Relaxed structures: Ba(110) on V-ended V2AlC(0001) (211 MAX structure)

The metal film is strained to fit the substrate, and the learned potential PET-MAD placed it. DFT then relaxed the substrate's upper half and the film's two nearest planes, with the rest of the film rigid.

The strained film alone (24 Ba atoms), relaxed in r2SCAN+rVV10:
24
Lattice="-8.6399 0 0 4.32 -12.4706 0 0 0 35.6117" pbc="T T F"
Ba -0.028 -9.65 19.526
Ba -4.364 -9.502 19.507
Ba -1.441 -5.514 19.531
Ba -5.811 -5.351 19.53
Ba -2.869 -1.353 19.509
Ba -7.196 -1.195 19.523
Ba 2.854 -11.666 23.018
Ba -2.911 -7.514 23.048
Ba 1.412 -7.516 23.037
Ba -4.342 -3.358 23.045
Ba -0.024 -3.352 23.03
Ba -1.465 -11.669 23.051
Ba -4.353 -9.598 26.597
Ba -0.033 -9.598 26.597
Ba -5.793 -5.441 26.597
Ba -1.473 -5.441 26.597
Ba -7.233 -1.284 26.597
Ba -2.913 -1.284 26.597
Ba -1.473 -11.676 30.139
Ba 2.847 -11.676 30.139
Ba -2.913 -7.519 30.139
Ba 1.407 -7.519 30.139
Ba -4.353 -3.362 30.139
Ba -0.033 -3.362 30.139

The substrate's slab alone (30 Al, 30 C and 60 V atoms), relaxed in r2SCAN+rVV10:
120
Lattice="-8.6399 0 0 4.32 -12.4706 0 0 0 35.6117" pbc="T T F"
Al -4.319 -10.809 5.5
Al -1.439 -10.809 5.5
Al 1.441 -10.809 5.5
Al -2.879 -8.315 5.5
Al 0.001 -8.315 5.5
Al 2.881 -8.315 5.5
Al -4.319 -5.821 5.5
Al -1.439 -5.821 5.5
Al 1.441 -5.821 5.5
Al -5.759 -3.327 5.5
Al -2.879 -3.327 5.5
Al 0.001 -3.327 5.5
Al -7.199 -0.833 5.5
Al -4.319 -0.833 5.5
Al -1.439 -0.833 5.5
V -2.88 -11.639 7.651
V 0 -11.639 7.651
V 2.88 -11.639 7.651
V -4.32 -9.145 7.651
V -1.44 -9.145 7.651
V 1.44 -9.145 7.651
V -5.76 -6.651 7.651
V -2.88 -6.651 7.651
V 0 -6.651 7.651
V -4.32 -4.157 7.651
V -1.44 -4.157 7.651
V 1.44 -4.157 7.651
V -5.76 -1.663 7.651
V -2.88 -1.663 7.651
V 0 -1.663 7.651
C -2.88 -9.977 8.779
C 0 -9.977 8.779
C 2.88 -9.977 8.779
C -4.32 -7.482 8.779
C -1.44 -7.482 8.779
C 1.44 -7.482 8.779
C -5.76 -4.988 8.779
C -2.88 -4.988 8.779
C 0 -4.988 8.779
C -7.2 -2.494 8.779
C -4.32 -2.494 8.779
C -1.44 -2.494 8.779
C -5.76 0 8.779
C -2.88 0 8.779
C 0 0 8.779
V -4.32 -10.808 9.905
V -1.44 -10.808 9.905
V 1.44 -10.808 9.905
V -2.88 -8.314 9.905
V 0 -8.314 9.905
V 2.88 -8.314 9.905
V -4.32 -5.82 9.905
V -1.44 -5.82 9.905
V 1.44 -5.82 9.905
V -5.76 -3.326 9.905
V -2.88 -3.326 9.905
V 0 -3.326 9.905
V -7.2 -0.831 9.905
V -4.32 -0.831 9.905
V -1.44 -0.831 9.905
Al -2.88 -11.639 12.056
Al 0 -11.639 12.056
Al 2.88 -11.639 12.056
Al -4.32 -9.145 12.056
Al -1.44 -9.145 12.056
Al 1.44 -9.145 12.056
Al -5.76 -6.651 12.056
Al -2.88 -6.651 12.056
Al 0 -6.651 12.056
Al -4.32 -4.157 12.056
Al -1.44 -4.157 12.056
Al 1.44 -4.157 12.056
Al -5.76 -1.663 12.056
Al -2.88 -1.663 12.056
Al 0 -1.663 12.056
V -4.322 -10.809 14.214
V -1.442 -10.809 14.214
V 1.438 -10.809 14.214
V -2.882 -8.315 14.214
V -0.002 -8.315 14.214
V 2.878 -8.315 14.214
V -4.322 -5.821 14.214
V -1.442 -5.821 14.214
V 1.438 -5.821 14.214
V -5.762 -3.327 14.214
V -2.882 -3.327 14.214
V -0.002 -3.327 14.214
V -7.202 -0.833 14.214
V -4.322 -0.833 14.214
V -1.442 -0.833 14.214
C -2.882 -9.979 15.363
C -0.002 -9.979 15.363
C 2.878 -9.979 15.363
C -4.322 -7.485 15.363
C -1.442 -7.485 15.363
C 1.438 -7.485 15.363
C -5.762 -4.99 15.363
C -2.882 -4.99 15.363
C -0.002 -4.99 15.363
C -7.202 -2.496 15.363
C -4.322 -2.496 15.363
C -1.442 -2.496 15.363
C -5.762 -0.002 15.363
C -2.882 -0.002 15.363
C -0.002 -0.002 15.363
V -2.882 -11.642 16.409
V -0.002 -11.642 16.409
V 2.878 -11.642 16.409
V -4.322 -9.148 16.409
V -1.442 -9.148 16.409
V 1.438 -9.148 16.409
V -5.762 -6.653 16.409
V -2.882 -6.653 16.409
V -0.002 -6.653 16.409
V -4.322 -4.159 16.409
V -1.442 -4.159 16.409
V 1.438 -4.159 16.409
V -5.762 -1.665 16.409
V -2.882 -1.665 16.409
V -0.002 -1.665 16.409

The strained film alone (24 Ba atoms), relaxed in r2SCAN+rVV10:
24
Lattice="-8.6399 0 0 4.32 -12.4706 0 0 0 35.6117" pbc="T T F"
Ba -4.324 -9.601 18.757
Ba -0.004 -9.601 18.757
Ba -5.764 -5.445 18.757
Ba -1.443 -5.445 18.757
Ba -7.203 -1.288 18.757
Ba -2.884 -1.288 18.757
Ba -1.459 -11.684 22.194
Ba 2.861 -11.684 22.194
Ba -2.899 -7.527 22.194
Ba 1.421 -7.527 22.194
Ba -4.339 -3.37 22.194
Ba -0.019 -3.37 22.194
Ba -4.338 -9.6 25.761
Ba -0.018 -9.6 25.761
Ba -5.778 -5.443 25.761
Ba -1.458 -5.443 25.761
Ba -7.218 -1.286 25.761
Ba -2.898 -1.286 25.761
Ba -1.458 -11.678 29.303
Ba 2.862 -11.678 29.303
Ba -2.898 -7.521 29.303
Ba 1.422 -7.521 29.303
Ba -4.338 -3.364 29.303
Ba -0.018 -3.364 29.303
